Relaxed structures: Fm-3m YSe(100) on R-3m RbTmO2(0001)

6 cells of YSe(100) on 10 of RbTmO2(0001), with [03-1] along [5-1-40]; the film is strained by +2.7% and −1.2% in the plane and +0.0% along its normal. The learned potential PET-MAD placed the film on the substrate, for up to three pairs of terminations. DFT then relaxed up to 6 Å on each side of the interface, with the rest of the substrate held and the rest of the film rigid, and the same atoms of each slab alone.

The interface (60 O, 30 Rb, 30 Se, 30 Tm and 30 Y atoms), relaxed in r2SCAN+rVV10:
180
Lattice="-1.7016 -8.842 0 10.2098 -5.8946 0 0 0 48" pbc="T T F"
Rb 1.575 -8.917 6.751
Rb 8.382 -8.917 6.751
Rb -0.126 -5.97 6.751
Rb 6.68 -5.97 6.751
Rb 4.979 -3.022 6.751
O 3.34 -9.858 8.599
O 1.638 -6.911 8.599
O 8.445 -6.911 8.599
O -0.064 -3.964 8.599
O 6.743 -3.964 8.599
O 8.548 -12.745 8.704
O 0.04 -9.797 8.704
O 6.847 -9.797 8.704
O 5.145 -6.85 8.704
O 3.443 -3.903 8.704
Tm 6.811 -13.749 9.711
Tm 5.11 -10.801 9.711
Tm 3.408 -7.854 9.711
Tm 1.707 -4.907 9.711
Tm 0.005 -1.96 9.711
Tm 8.495 -10.812 9.859
Tm -0.013 -7.865 9.859
Tm 6.793 -7.865 9.859
Tm 5.092 -4.917 9.859
Tm 3.39 -1.97 9.859
O 3.425 -11.773 11.002
O 6.769 -11.808 10.95
O 5.067 -8.861 10.95
O 1.724 -8.825 11.002
O 8.53 -8.825 11.002
O 0.022 -5.878 11.002
O 3.365 -5.914 10.95
O 6.829 -5.878 11.002
O 10.172 -5.914 10.95
O 1.664 -2.966 10.95
Rb 8.508 -12.772 13.054
Rb 3.403 -9.824 13.054
Rb 6.807 -9.824 13.054
Rb 1.702 -6.877 13.054
Rb 5.105 -6.877 13.054
Rb 8.508 -6.877 13.054
Rb 0 -3.93 13.054
Rb 3.403 -3.93 13.054
Rb 6.807 -3.93 13.054
Rb 1.702 -0.982 13.054
O 5.105 -10.807 15.161
O 8.508 -10.807 15.161
O 0 -7.859 15.161
O 3.403 -7.86 15.161
O 6.807 -7.86 15.161
O 1.702 -4.912 15.161
O 5.105 -4.912 15.161
O 8.508 -4.912 15.161
O 0 -1.965 15.161
O 3.403 -1.965 15.161
Tm 6.807 -11.789 16.285
Tm 1.702 -8.842 16.285
Tm 5.105 -8.842 16.285
Tm 8.508 -8.842 16.285
Tm 0 -5.895 16.285
Tm 3.403 -5.895 16.285
Tm 6.807 -5.895 16.285
Tm 1.702 -2.947 16.285
Tm 5.105 -2.947 16.285
Tm 0 0 16.285
O 8.508 -12.772 17.408
O 3.403 -9.824 17.408
O 6.807 -9.824 17.408
O 1.702 -6.877 17.408
O 5.105 -6.877 17.408
O 8.508 -6.877 17.408
O 0 -3.93 17.408
O 3.403 -3.93 17.408
O 6.807 -3.93 17.408
O 1.702 -0.982 17.408
Rb 5.105 -10.807 19.515
Rb 8.508 -10.807 19.515
Rb 0 -7.859 19.515
Rb 3.403 -7.86 19.515
Rb 6.807 -7.86 19.515
Rb 1.702 -4.912 19.515
Rb 5.105 -4.912 19.515
Rb 8.508 -4.912 19.515
Rb 0 -1.965 19.515
Rb 3.403 -1.965 19.515
O 6.841 -11.772 21.64
O 1.68 -8.859 21.587
O 8.486 -8.858 21.589
O -1.668 -8.827 21.637
O 5.141 -8.825 21.643
O -0.022 -5.911 21.586
O 3.439 -5.878 21.639
O 6.785 -5.911 21.589
O 5.083 -2.964 21.588
O 1.735 -2.932 21.637
Tm 5.117 -12.767 22.682
Tm 3.417 -9.821 22.685
Tm 1.716 -6.874 22.68
Tm 8.521 -6.875 22.679
Tm 0.013 -3.927 22.68
Tm 8.499 -12.782 22.813
Tm 6.795 -9.835 22.821
Tm 5.095 -6.887 22.822
Tm 3.392 -3.94 22.814
Tm 1.692 -0.993 22.813
O 5.061 -10.836 23.791
O 3.36 -7.887 23.786
O 1.659 -4.94 23.788
O 8.468 -4.941 23.789
O -0.042 -1.994 23.792
O 1.763 -10.776 23.888
O 8.573 -10.775 23.89
O 0.062 -7.829 23.885
O 6.874 -7.825 23.895
O 5.17 -4.879 23.894
Rb 3.506 -11.748 25.727
Rb 1.807 -8.784 25.719
Rb 8.64 -8.775 25.725
Rb 0.109 -5.833 25.717
Rb 6.958 -5.825 25.724
Se 5.772 -11.798 29.28
Se 0.69 -8.82 29.301
Se 4.647 -7.854 29.289
Se 8.615 -6.886 29.278
Se -0.456 -4.901 29.294
Se 3.531 -3.912 29.291
Y 8.327 -13.26 29.791
Y 3.244 -10.305 29.822
Y 7.178 -9.338 29.803
Y 2.12 -6.367 29.808
Y 6.061 -5.407 29.818
Y 0.981 -2.446 29.793
Y 5.79 -11.785 32.271
Y 0.684 -8.838 32.278
Y 4.658 -7.857 32.278
Y 8.621 -6.869 32.267
Y -0.45 -4.908 32.272
Y 3.518 -3.924 32.277
Se 8.343 -13.259 32.542
Se 7.211 -9.329 32.547
Se 2.102 -6.383 32.55
Se 0.963 -2.45 32.542
Se 3.236 -10.312 32.557
Se 6.071 -5.397 32.555
Y 8.343 -13.258 35.331
Se 5.79 -11.784 35.331
Y 3.238 -10.311 35.331
Y 7.208 -9.328 35.331
Se 0.685 -8.837 35.331
Se 4.656 -7.855 35.331
Se 8.626 -6.872 35.331
Y 2.103 -6.381 35.331
Y 6.074 -5.399 35.331
Se -0.449 -4.907 35.331
Se 3.521 -3.925 35.331
Y 0.969 -2.451 35.331
Se 8.342 -13.261 38.12
Se 3.237 -10.314 38.12
Se 7.208 -9.331 38.12
Se 2.103 -6.384 38.12
Se 6.073 -5.402 38.12
Se 0.968 -2.454 38.12
Y 5.791 -11.79 38.258
Y 0.686 -8.842 38.258
Y 4.657 -7.86 38.258
Y 8.627 -6.877 38.258
Y -0.448 -4.913 38.258
Y 3.522 -3.93 38.258
Y 8.345 -13.261 40.837
Y 3.241 -10.314 40.837
Y 7.211 -9.331 40.837
Y 2.106 -6.384 40.837
Y 6.077 -5.401 40.837
Y 0.972 -2.454 40.837
Se 5.792 -11.786 41.225
Se 0.687 -8.838 41.225
Se 4.658 -7.856 41.225
Se 8.628 -6.874 41.225
Se -0.447 -4.909 41.225
Se 3.523 -3.926 41.225

The strained slab of Fm-3m YSe(100) alone (30 Se and 30 Y atoms), relaxed in r2SCAN+rVV10:
60
Lattice="-1.7016 -8.842 0 10.2098 -5.8946 0 0 0 25.6" pbc="T T F"
Se 5.802 -11.787 6.806
Se 0.697 -8.84 6.806
Se 4.668 -7.857 6.806
Se 8.638 -6.875 6.806
Se -0.437 -4.91 6.806
Se 3.533 -3.928 6.806
Y 8.355 -13.261 7.273
Y 3.25 -10.313 7.273
Y 7.22 -9.331 7.273
Y 2.115 -6.384 7.273
Y 6.086 -5.401 7.273
Y 0.981 -2.454 7.273
Y 5.802 -11.787 9.781
Y 0.697 -8.84 9.781
Y 4.668 -7.858 9.781
Y 8.638 -6.875 9.781
Y -0.437 -4.91 9.781
Y 3.533 -3.928 9.781
Se 8.354 -13.261 10.015
Se 3.249 -10.314 10.015
Se 7.22 -9.331 10.015
Se 2.115 -6.384 10.015
Se 6.085 -5.401 10.015
Se 0.981 -2.454 10.015
Y 8.353 -13.259 12.805
Se 5.801 -11.785 12.805
Y 3.248 -10.312 12.805
Y 7.219 -9.329 12.805
Se 0.696 -8.838 12.805
Se 4.666 -7.856 12.805
Se 8.637 -6.873 12.805
Y 2.114 -6.382 12.805
Y 6.084 -5.399 12.805
Se -0.439 -4.908 12.805
Se 3.532 -3.926 12.805
Y 0.979 -2.452 12.805
Se 8.353 -13.262 15.594
Se 3.248 -10.315 15.594
Se 7.218 -9.332 15.594
Se 2.114 -6.385 15.594
Se 6.084 -5.402 15.594
Se 0.979 -2.455 15.594
Y 5.802 -11.79 15.732
Y 0.697 -8.843 15.732
Y 4.667 -7.861 15.732
Y 8.638 -6.878 15.732
Y -0.438 -4.913 15.732
Y 3.533 -3.931 15.732
Y 8.356 -13.262 18.31
Y 3.251 -10.314 18.31
Y 7.222 -9.332 18.31
Y 2.117 -6.385 18.31
Y 6.087 -5.402 18.31
Y 0.982 -2.455 18.31
Se 5.803 -11.787 18.698
Se 0.698 -8.839 18.698
Se 4.669 -7.857 18.698
Se 8.639 -6.874 18.698
Se -0.436 -4.91 18.698
Se 3.534 -3.927 18.698
